Relaxed structures: CH on In2Se3-down

In the stack, the two sheets are strained by up to about 3% to share a cell.

The stack (C14H14In6Se9), relaxed in r2SCAN+rVV10:
43
Lattice="6.8353 0 0 3.4177 5.9196 0 0 0 26.2457" pbc="T T F"
Se 0 0 6.953
Se 3.417 1.973 6.953
Se 6.835 3.946 6.954
In 4.557 0 8.307
In 1.139 1.973 8.307
In 4.557 3.946 8.307
Se 2.278 0 10.007
Se 5.696 1.973 10.007
Se 2.279 3.946 10.008
In 2.278 0.003 12.51
In 5.696 1.97 12.509
In 2.281 3.947 12.51
Se 0.001 0 13.797
Se 3.418 1.974 13.797
Se 6.834 3.946 13.789
H 3.24 0.73 16.575
H 7.634 1.582 16.571
H 5.194 2.425 16.572
H 2.749 3.275 16.574
H 7.148 4.118 16.584
H 4.707 4.961 16.572
H 9.093 5.806 16.576
C 3.239 0.733 17.682
C 7.634 1.58 17.679
C 5.193 2.425 17.679
C 2.751 3.272 17.681
C 7.146 4.117 17.688
C 4.705 4.961 17.68
C 9.097 5.807 17.683
C 0.31 0.17 18.133
C 4.704 1.016 18.136
C 2.263 1.861 18.134
C 6.657 2.706 18.137
C 4.216 3.552 18.134
C 8.611 4.398 18.14
C 6.168 5.244 18.139
H 0.312 0.171 19.239
H 4.704 1.018 19.242
H 2.262 1.862 19.24
H 6.656 2.702 19.243
H 4.217 3.552 19.24
H 8.614 4.398 19.246
H 6.165 5.246 19.245
